Relaxed crystal structures

BaTiO3 (Amm2), relaxed in PBE:
{"group": "Amm2", "cell": {"a": 3.971, "b": 5.783, "c": 5.834}, "sites": [["Ba", "2a", 0, 0, 0], ["Ti", "2b", 0.5, 0, 0.4838], ["O", "2a", 0, 0, 0.5246], ["O", "4e", 0.5, 0.2415, 0.2769]]}

BaHf(BO3)2 (R-3c), relaxed in PBE:
{"group": "R-3c", "cell": {"a": 5.173, "c": 34.685}, "sites": [["Ba", "6a", 0, 0, 0.25], ["Hf", "6b", 0, 0, 0], ["B", "12c", 0, 0, 0.3682], ["O", "36f", 0.2994, 0.0861, 0.3692]]}

BaHf(BO3)2 (R-3), relaxed in PBE:
{"group": "R-3", "cell": {"a": 5.181, "c": 17.297}, "sites": [["Ba", "3a", 0, 0, 0], ["Hf", "3b", 0, 0, 0.5], ["B", "6c", 0, 0, 0.2367], ["O", "18f", 0.2112, -0.0884, 0.2386]]}

BaWO4 (I41/amd), relaxed in PBE:
{"group": "I4_1/amd", "origin": 2, "cell": {"a": 8.11, "c": 7.214}, "sites": [["Ba", "4a", 0, 0.75, 0.125], ["W", "4b", 0, 0.25, 0.375], ["O", "16h", 0, 0.0753, 0.2226]]}

Ba3Nb2O8 (R-3m), relaxed in PBE:
{"group": "R-3m", "cell": {"a": 6.143, "c": 21.343}, "sites": [["Ba", "3a", 0, 0, 0], ["Ba", "6c", 0, 0, 0.1989], ["Nb", "6c", 0, 0, 0.4055], ["O", "6c", 0, 0, 0.3192], ["O", "18h", -0.1656, 0.1656, 0.4341]]}

Ba3Ta2O8 (R-3m), relaxed in PBE:
{"group": "R-3m", "cell": {"a": 6.16, "c": 21.327}, "sites": [["Ba", "3a", 0, 0, 0], ["Ba", "6c", 0, 0, 0.1985], ["Ta", "6c", 0, 0, 0.4054], ["O", "6c", 0, 0, 0.3187], ["O", "18h", -0.1656, 0.1656, 0.4341]]}

BaHf(BO3)2 (R-3m), relaxed in PBE:
{"group": "R-3m", "cell": {"a": 5.241, "c": 16.89}, "sites": [["Ba", "3a", 0, 0, 0], ["Hf", "3b", 0, 0, 0.5], ["B", "6c", 0, 0, 0.2396], ["O", "18h", 0.1516, 0.8484, 0.2413]]}

BaHf(BO3)2 (P21/m), relaxed in PBE:
{"group": "P2_1/m", "cell": {"a": 8.01, "b": 5.203, "c": 6.263, "beta": 106.92}, "sites": [["Ba", "2e", 0.1389, 0.25, 0.2776], ["Hf", "2e", 0.6214, 0.25, 0.1944], ["B", "2e", 0.117, 0.25, 0.7604], ["B", "2e", 0.5946, 0.25, 0.7306], ["O", "2e", 0.9809, 0.25, 0.8454], ["O", "4f", 0.1869, 0.021, 0.7056], ["O", "2e", 0.6053, 0.25, 0.5199], ["O", "4f", 0.5917, 0.4703, 0.8586]]}

BaHf(BO3)2 (C2/c), relaxed in PBE:
{"group": "C2/c", "cell": {"a": 8.082, "b": 9.575, "c": 6.694, "beta": 108.86}, "sites": [["Ba", "4e", 0, 0.6324, 0.25], ["Hf", "4e", 0, 0.0874, 0.25], ["B", "8f", 0.2343, 0.8735, 0.2429], ["O", "8f", 0.2697, -0.0128, 0.3772], ["O", "8f", 0.0697, 0.8846, 0.0877], ["O", "8f", 0.3338, 0.7561, 0.2721]]}

Ba3SiO5 (I4/mcm), relaxed in PBE:
{"group": "I4/mcm", "cell": {"a": 7.362, "c": 11.334}, "sites": [["Ba", "4a", 0, 0, 0.25], ["Ba", "8h", 0.684, 0.184, 0], ["Si", "4b", 0, 0.5, 0.25], ["O", "4c", 0, 0, 0], ["O", "16l", 0.1272, 0.6272, 0.1621]]}
